Relaxed structures from a DFT study of P on Si's site at the perfect screw dislocation in SiC (F-43m)

They can include metastable forms and reference structures, such as a clean host or a free molecule. Learned potentials proposed many of the starting structures, and made any amorphous part.

The defect in the dipole's cell (C288PSi287, charge +1), relaxed in r2SCAN:
576
Lattice="16.3671 -15.1168 1.5399 15.8743 15.1168 -1.5401 0 0 12.3218" pbc="T T T"
Si 23.153 7.87 -0.748
C 10.64 7.189 -0.566
C 21.359 7.271 -0.589
Si 10.642 5.305 -0.517
Si 12.422 7.83 -0.462
Si 19.551 10.425 -0.459
C 14.235 4.708 -0.381
C 19.584 4.747 -0.431
Si 16.008 5.359 -0.376
C 16 7.243 -0.408
Si 17.778 7.89 -0.437
C 12.418 9.715 -0.432
C 17.77 9.777 -0.396
Si 14.193 10.365 -0.363
Si 14.26 2.823 -0.272
C 14.172 12.25 -0.251
Si 15.936 12.909 -0.22
C 10.925 -0.392 0.049
Si 31.342 0.305 0.02
Si 23.112 0.43 -0.021
C 15.879 14.795 -0.026
Si 4.423 0.368 0.069
C 19.771 -2.812 0.311
Si 10.878 -2.281 0.296
C 4.373 2.248 0.298
Si 27.69 2.783 0.325
Si 21.545 -2.182 0.385
C 25.905 2.119 0.414
C 9.129 -2.991 0.524
Si 6.147 2.868 0.504
Si 9.095 -4.819 0.601
C 6.142 4.755 0.583
C 23.399 -5.343 0.667
Si 24.064 5.343 0.694
C 24.062 7.228 0.739
C 7.284 -5.365 0.842
Si 7.937 5.339 0.816
C 7.942 7.23 0.772
Si 25.186 -4.745 0.912
C 22.251 4.772 0.923
Si 9.736 7.828 0.929
C 25.163 -2.817 0.993
Si 22.274 2.918 0.996
Si 20.463 7.906 0.988
C 20.46 9.795 1.035
Si 5.422 -2.137 1.145
C 8.272 -0.462 1.122
C 9.805 2.144 1.075
C 11.552 4.684 1.068
Si 13.329 5.328 1.134
Si 18.683 5.381 1.112
C 13.321 7.213 1.097
C 18.68 7.265 1.085
Si 15.099 7.861 1.133
Si 11.518 10.342 1.094
C 3.65 -2.801 1.202
Si 26.956 -2.252 1.216
C 20.488 2.187 1.228
Si 11.575 2.796 1.178
C 16.909 4.736 1.174
C 15.089 9.746 1.17
Si 16.865 10.396 1.171
C 15.165 2.194 1.306
Si 16.925 2.854 1.282
C 16.837 12.282 1.285
P 20.485 0.359 1.446
C 26.847 -0.375 1.461
C 18.809 -0.269 1.531
Si 9.948 0.266 1.462
Si 15.226 0.31 1.51
Si 28.656 0.28 1.548
C 13.478 -0.35 1.557
C 5.318 -0.257 1.577
Si 1.752 0.338 1.55
C 15.41 -12.924 1.749
Si 13.52 -2.236 1.748
Si 17.177 -12.268 1.772
C 17.092 -2.822 1.767
Si 18.86 -2.193 1.788
C 28.6 2.161 1.811
Si 3.475 2.874 1.841
C 17.154 -10.38 1.878
Si 13.577 -9.794 1.916
Si 18.93 -9.736 1.941
Si 15.347 -7.257 1.919
C 15.339 -5.366 1.882
Si 17.114 -4.721 1.881
C 11.757 -2.888 1.852
C 11.792 -10.441 1.981
C 13.567 -7.905 1.955
C 18.925 -7.846 1.967
C 20.705 -5.318 2.017
Si 11.765 -4.773 1.958
Si 8.181 -2.25 2.01
Si 9.985 -7.287 2.121
Si 20.708 -7.212 2.065
C 9.986 -5.409 2.121
Si 22.498 -4.704 2.148
C 22.503 -2.794 2.052
Si 6.998 0.444 2.106
C 7.053 2.309 2.097
Si 24.99 2.811 2.097
C 24.98 4.697 2.162
Si 23.156 7.879 2.334
Si 6.378 -4.696 2.445
C 8.858 4.698 2.429
C 26.104 -5.408 2.469
C 6.386 -2.795 2.539
Si 23.135 0.46 2.473
C 23.177 2.314 2.497
Si 8.858 2.805 2.494
Si 21.364 5.393 2.506
C 10.636 7.207 2.516
C 21.363 7.273 2.494
Si 24.304 -2.251 2.583
C 19.587 4.748 2.638
Si 10.644 5.316 2.563
Si 12.419 7.837 2.619
Si 17.777 7.888 2.642
C 12.411 9.724 2.648
Si 19.549 10.419 2.621
C 27.874 -2.889 2.74
C 14.231 4.703 2.7
Si 16.005 5.356 2.705
C 15.999 7.24 2.672
C 17.769 9.773 2.683
Si 14.188 10.369 2.718
Si 2.728 -2.176 2.808
Si 29.64 -2.237 2.845
C 12.482 2.16 2.782
C 17.828 2.226 2.843
Si 14.253 2.816 2.81
Si 19.586 2.873 2.771
C 14.163 12.256 2.83
Si 15.93 12.911 2.862
C 29.592 -0.351 3.036
C 21.407 -0.218 2.953
Si 12.535 0.28 3.045
C 10.734 -0.376 3.134
C 2.63 -0.294 3.058
C 16.141 -0.32 3.071
Si 26.066 0.267 3.132
Si 31.346 0.307 3.082
Si 4.365 0.359 3.142
Si 17.877 0.35 3.055
C 15.866 14.797 3.059
C 18.076 -12.892 3.29
Si 14.503 -12.301 3.322
C 14.424 -2.864 3.303
Si 16.184 -2.207 3.274
C 14.477 -10.413 3.432
Si 16.255 -9.763 3.427
C 18.016 -5.336 3.449
Si 14.44 -4.751 3.415
C 19.77 -2.798 3.392
Si 10.835 -2.252 3.376
Si 21.536 -2.152 3.444
C 4.371 2.25 3.379
Si 27.699 2.796 3.416
C 19.827 -10.358 3.488
C 16.245 -7.873 3.46
Si 12.671 -7.284 3.513
Si 18.024 -7.229 3.49
C 12.668 -5.399 3.483
Si 19.796 -4.701 3.513
C 24.377 -0.46 3.475
C 25.924 2.144 3.518
Si 10.897 -9.805 3.568
Si 21.607 -9.728 3.628
C 10.89 -7.925 3.616
C 21.607 -7.845 3.637
C 9.047 -2.82 3.6
Si 6.136 2.923 3.595
C 23.404 -5.363 3.749
Si 9.066 -4.743 3.679
C 6.138 4.784 3.671
Si 23.399 -7.25 3.797
Si 24.061 5.344 3.776
C 24.064 7.23 3.816
C 7.28 -5.347 3.922
Si 7.94 5.345 3.898
C 7.942 7.233 3.855
Si 25.216 -4.82 3.99
C 22.265 4.757 4.01
Si 9.736 7.829 4.028
C 25.246 -2.99 4.068
Si 22.272 2.877 4.094
C 11.546 4.675 4.148
Si 20.46 7.905 4.069
C 20.454 9.789 4.117
Si 5.423 -2.158 4.223
C 9.786 2.117 4.177
Si 13.327 5.323 4.214
Si 18.683 5.38 4.193
C 13.32 7.211 4.175
C 18.679 7.263 4.163
Si 15.099 7.86 4.212
C 15.09 9.747 4.247
Si 11.516 10.339 4.187
Si 16.867 10.398 4.249
C 3.65 -2.811 4.281
Si 26.999 -2.281 4.296
C 20.496 2.252 4.3
Si 11.565 2.781 4.265
C 16.908 4.735 4.253
C 15.165 2.193 4.383
Si 16.924 2.853 4.365
C 16.84 12.285 4.362
C 27.039 -0.393 4.544
Si 20.532 0.381 4.527
C 13.477 -0.354 4.603
C 5.26 -0.292 4.634
C 18.783 -0.285 4.609
Si 1.749 0.338 4.641
Si 15.225 0.307 4.571
Si 28.738 0.278 4.63
Si 6.979 0.417 4.623
Si 9.902 0.242 4.72
C 15.41 -12.924 4.826
Si 13.515 -2.239 4.815
Si 17.177 -12.269 4.85
C 11.753 -2.894 4.909
C 17.088 -2.83 4.851
Si 18.851 -2.173 4.87
C 28.619 2.162 4.89
Si 3.474 2.874 4.924
C 17.154 -10.381 4.958
Si 13.579 -9.79 4.999
Si 18.93 -9.737 5.02
C 13.569 -7.902 5.037
C 18.923 -7.85 5.047
Si 15.347 -7.256 5.001
C 15.338 -5.368 4.965
Si 11.763 -4.777 5.026
Si 17.112 -4.721 4.965
C 11.798 -10.433 5.066
Si 20.705 -7.219 5.143
C 20.699 -5.328 5.095
C 22.483 -2.816 5.104
C 24.381 -0.47 5.149
Si 9.984 -7.288 5.184
C 9.983 -5.409 5.17
Si 22.486 -4.713 5.216
C 7.043 2.24 5.155
Si 24.964 2.802 5.181
C 24.97 4.694 5.245
Si 8.175 -2.301 5.267
Si 23.154 7.872 5.414
Si 6.368 -4.709 5.533
Si 24.297 -2.3 5.486
C 8.849 4.691 5.508
C 26.102 -5.407 5.581
C 6.368 -2.822 5.642
C 8.265 -0.471 5.607
C 23.164 2.243 5.599
Si 8.838 2.797 5.573
Si 10.642 5.305 5.644
Si 21.36 5.399 5.577
C 10.64 7.189 5.595
C 21.36 7.275 5.572
C 19.582 4.759 5.724
Si 12.422 7.83 5.7
Si 17.779 7.89 5.722
C 12.418 9.715 5.729
Si 19.551 10.425 5.702
C 27.87 -2.894 5.844
Si 19.592 2.88 5.836
C 14.236 4.708 5.78
Si 16.009 5.359 5.786
C 16.001 7.244 5.752
C 17.771 9.777 5.764
Si 14.192 10.365 5.798
Si 2.733 -2.171 5.887
Si 29.636 -2.24 5.938
C 12.5 2.164 5.863
C 17.828 2.226 5.922
Si 14.261 2.822 5.889
C 14.172 12.25 5.91
Si 15.936 12.909 5.941
Si 26.024 0.243 6.034
C 29.59 -0.354 6.149
C 2.66 -0.287 6.142
C 21.383 -0.29 6.106
Si 12.619 0.279 6.122
Si 17.867 0.341 6.114
Si 23.103 0.423 6.133
C 15.879 14.795 6.135
C 10.926 -0.392 6.209
C 16.116 -0.32 6.154
Si 31.342 0.306 6.181
Si 4.422 0.368 6.23
C 18.073 -12.891 6.372
Si 14.51 -12.296 6.404
C 14.411 -2.861 6.383
Si 16.174 -2.207 6.352
C 14.482 -10.41 6.513
Si 16.257 -9.762 6.508
C 16.246 -7.875 6.541
C 18.015 -5.341 6.529
Si 14.434 -4.749 6.495
C 19.77 -2.81 6.471
Si 10.878 -2.28 6.457
Si 21.542 -2.16 6.528
C 4.373 2.249 6.459
Si 27.689 2.782 6.486
C 19.827 -10.356 6.57
Si 10.889 -9.803 6.649
Si 12.666 -7.281 6.594
Si 18.024 -7.23 6.57
C 12.658 -5.394 6.564
Si 19.794 -4.701 6.592
C 25.905 2.118 6.576
Si 21.606 -9.72 6.719
C 10.881 -7.913 6.697
C 21.607 -7.837 6.722
C 9.129 -2.99 6.684
Si 6.147 2.868 6.665
C 6.142 4.755 6.744
C 23.399 -5.342 6.828
Si 9.096 -4.818 6.762
Si 23.401 -7.238 6.879
Si 24.064 5.349 6.856
C 7.941 7.232 6.933
C 24.065 7.233 6.9
C 7.285 -5.362 7.002
Si 7.936 5.34 6.977
Si 25.186 -4.744 7.073
C 22.26 4.785 7.084
Si 9.736 7.828 7.09
Si 20.464 7.908 7.15
C 25.164 -2.818 7.153
C 9.805 2.145 7.236
Si 22.259 2.928 7.16
C 11.552 4.684 7.229
C 18.68 7.27 7.246
C 20.461 9.797 7.197
Si 5.422 -2.137 7.306
C 8.273 -0.462 7.282
Si 11.575 2.796 7.339
C 16.909 4.737 7.335
Si 13.33 5.327 7.295
Si 18.683 5.386 7.273
C 13.322 7.213 7.257
Si 15.099 7.861 7.293
C 15.09 9.746 7.33
Si 11.517 10.343 7.255
Si 16.865 10.396 7.331
C 3.65 -2.8 7.363
Si 26.956 -2.252 7.377
C 20.494 2.25 7.376
Si 16.927 2.852 7.442
C 16.837 12.282 7.446
C 15.165 2.194 7.467
C 26.849 -0.375 7.621
Si 9.949 0.266 7.623
Si 20.485 0.362 7.607
C 13.475 -0.351 7.718
C 5.318 -0.257 7.738
C 18.754 -0.294 7.693
Si 1.752 0.338 7.711
Si 15.224 0.308 7.67
Si 28.655 0.28 7.708
C 15.41 -12.924 7.91
Si 17.177 -12.268 7.933
C 17.083 -2.834 7.928
Si 13.518 -2.237 7.908
Si 18.846 -2.179 7.943
C 17.154 -10.38 8.039
C 15.336 -5.371 8.043
Si 17.109 -4.723 8.042
C 11.756 -2.888 8.013
C 28.601 2.161 7.971
Si 3.475 2.874 8.002
C 11.792 -10.442 8.142
Si 13.576 -9.795 8.077
Si 18.93 -9.735 8.101
C 13.566 -7.906 8.116
C 18.925 -7.846 8.128
Si 15.345 -7.259 8.08
Si 11.765 -4.773 8.119
Si 20.707 -7.21 8.225
C 20.705 -5.317 8.177
C 22.504 -2.791 8.21
Si 8.182 -2.249 8.171
Si 9.986 -7.285 8.282
C 9.986 -5.407 8.282
Si 22.496 -4.696 8.306
Si 6.998 0.445 8.267
C 7.053 2.309 8.258
Si 24.983 2.807 8.258
C 24.98 4.695 8.323
Si 23.157 7.881 8.494
C 26.104 -5.407 8.63
Si 6.378 -4.695 8.606
Si 23.12 0.448 8.648
C 8.858 4.698 8.59
C 6.387 -2.794 8.7
Si 24.301 -2.249 8.742
C 23.173 2.309 8.658
Si 8.859 2.805 8.655
Si 10.644 5.316 8.724
Si 21.363 5.397 8.664
C 10.636 7.207 8.676
C 21.363 7.277 8.656
C 19.583 4.761 8.805
C 15.999 7.241 8.833
Si 12.42 7.837 8.779
Si 17.778 7.888 8.804
C 12.411 9.724 8.809
C 17.77 9.774 8.845
Si 19.549 10.419 8.783
C 27.873 -2.889 8.901
C 12.482 2.16 8.943
Si 19.593 2.881 8.908
C 14.232 4.703 8.861
Si 16.006 5.356 8.865
Si 14.188 10.369 8.879
Si 2.728 -2.176 8.969
Si 29.639 -2.237 9.006
C 17.831 2.226 9.002
Si 14.253 2.816 8.97
C 14.163 12.256 8.991
Si 15.93 12.911 9.023
C 29.591 -0.351 9.198
C 2.63 -0.294 9.219
C 16.129 -0.321 9.239
C 21.44 -0.257 9.186
Si 12.535 0.279 9.207
Si 17.87 0.341 9.196
Si 31.346 0.307 9.243
C 15.866 14.796 9.22
C 10.734 -0.376 9.295
Si 26.068 0.267 9.292
Si 4.365 0.359 9.302
Si 16.181 -2.209 9.432
C 18.076 -12.892 9.451
Si 14.503 -12.302 9.483
C 14.421 -2.866 9.464
C 19.769 -2.8 9.549
Si 10.835 -2.252 9.537
C 4.371 2.25 9.54
C 14.477 -10.413 9.593
C 19.827 -10.358 9.649
Si 16.254 -9.763 9.588
C 16.245 -7.874 9.621
C 12.667 -5.4 9.644
C 18.015 -5.338 9.609
Si 14.439 -4.752 9.575
Si 21.539 -2.14 9.605
C 24.387 -0.46 9.633
Si 27.699 2.796 9.576
Si 10.895 -9.806 9.729
Si 12.67 -7.285 9.674
Si 18.024 -7.229 9.651
Si 19.794 -4.696 9.67
C 25.925 2.145 9.679
Si 21.607 -9.727 9.789
C 10.89 -7.925 9.777
C 21.606 -7.844 9.798
Si 9.066 -4.742 9.84
C 9.047 -2.82 9.761
Si 6.136 2.923 9.755
C 6.138 4.784 9.831
C 23.402 -5.358 9.91
Si 24.06 5.342 9.934
Si 23.398 -7.246 9.958
C 7.942 7.234 10.016
C 24.063 7.229 9.977
C 7.28 -5.345 10.084
Si 7.94 5.346 10.059
Si 25.215 -4.819 10.15
C 25.245 -2.99 10.229
Si 22.27 2.874 10.245
C 22.263 4.755 10.17
Si 9.736 7.829 10.189
Si 20.459 7.905 10.23
C 9.786 2.117 10.338
C 11.546 4.675 10.309
C 13.32 7.211 10.336
C 18.679 7.263 10.329
C 20.453 9.789 10.279
Si 11.516 10.339 10.348
C 3.65 -2.811 10.442
Si 5.424 -2.158 10.384
Si 11.565 2.781 10.426
C 16.908 4.736 10.415
Si 13.327 5.323 10.375
Si 18.682 5.38 10.353
Si 15.099 7.86 10.373
C 15.09 9.747 10.409
Si 16.867 10.398 10.411
Si 26.998 -2.282 10.457
C 15.165 2.194 10.545
C 20.494 2.251 10.455
Si 16.924 2.854 10.516
C 16.84 12.285 10.523
C 27.038 -0.393 10.708
Si 15.223 0.308 10.732
Si 20.529 0.381 10.673
C 13.477 -0.354 10.769
C 5.26 -0.292 10.795
C 18.783 -0.287 10.77
Si 1.749 0.338 10.802
Si 28.737 0.278 10.792
Si 6.98 0.417 10.783
Si 9.902 0.241 10.881
C 15.41 -12.924 10.987
Si 17.177 -12.269 11.011
C 17.088 -2.831 11.011
Si 13.515 -2.24 10.977
Si 18.851 -2.176 11.022
C 17.154 -10.381 11.119
C 15.338 -5.368 11.126
Si 17.112 -4.721 11.123
C 11.753 -2.895 11.071
C 28.619 2.162 11.051
Si 3.474 2.874 11.085
C 11.798 -10.433 11.227
Si 13.579 -9.79 11.16
Si 18.93 -9.737 11.181
C 13.569 -7.903 11.198
C 18.923 -7.849 11.208
Si 15.347 -7.257 11.162
Si 11.763 -4.778 11.187
Si 9.984 -7.288 11.344
Si 20.705 -7.218 11.303
C 9.983 -5.409 11.331
C 20.699 -5.328 11.255
C 22.481 -2.809 11.274
C 24.371 -0.473 11.304
C 7.043 2.24 11.316
Si 24.967 2.801 11.337
Si 22.484 -4.71 11.38
Si 8.175 -2.301 11.428
C 24.969 4.692 11.404
Si 24.295 -2.303 11.647
C 26.102 -5.407 11.742
Si 6.367 -4.709 11.694
Si 8.838 2.797 11.734
C 8.849 4.691 11.669
Si 21.36 5.395 11.735
C 6.368 -2.822 11.803
C 8.265 -0.471 11.768
C 23.161 2.24 11.758
C 27.869 -2.895 12.005
Si 2.733 -2.171 12.048
C 12.5 2.164 12.024
Si 19.585 2.868 11.978
Si 29.635 -2.24 12.099
C 17.826 2.228 12.081
Si 26.024 0.244 12.197
C 29.59 -0.354 12.31
C 2.66 -0.287 12.303
C 16.126 -0.319 12.322
C 21.353 -0.271 12.335
Si 12.618 0.28 12.285
Si 17.868 0.351 12.254
C 18.073 -12.892 12.533
C 14.414 -2.86 12.545
Si 16.178 -2.207 12.51
Si 14.51 -12.296 12.565
C 14.482 -10.41 12.673
C 19.827 -10.356 12.731
Si 16.257 -9.762 12.669
C 16.246 -7.874 12.702
Si 18.024 -7.231 12.731
C 12.659 -5.394 12.725
C 18.015 -5.341 12.69
Si 14.435 -4.748 12.655
Si 10.889 -9.803 12.809
Si 12.666 -7.281 12.754
Si 19.794 -4.707 12.751
Si 21.606 -9.721 12.88
C 10.881 -7.913 12.858
C 21.607 -7.837 12.883
Si 23.401 -7.24 13.04
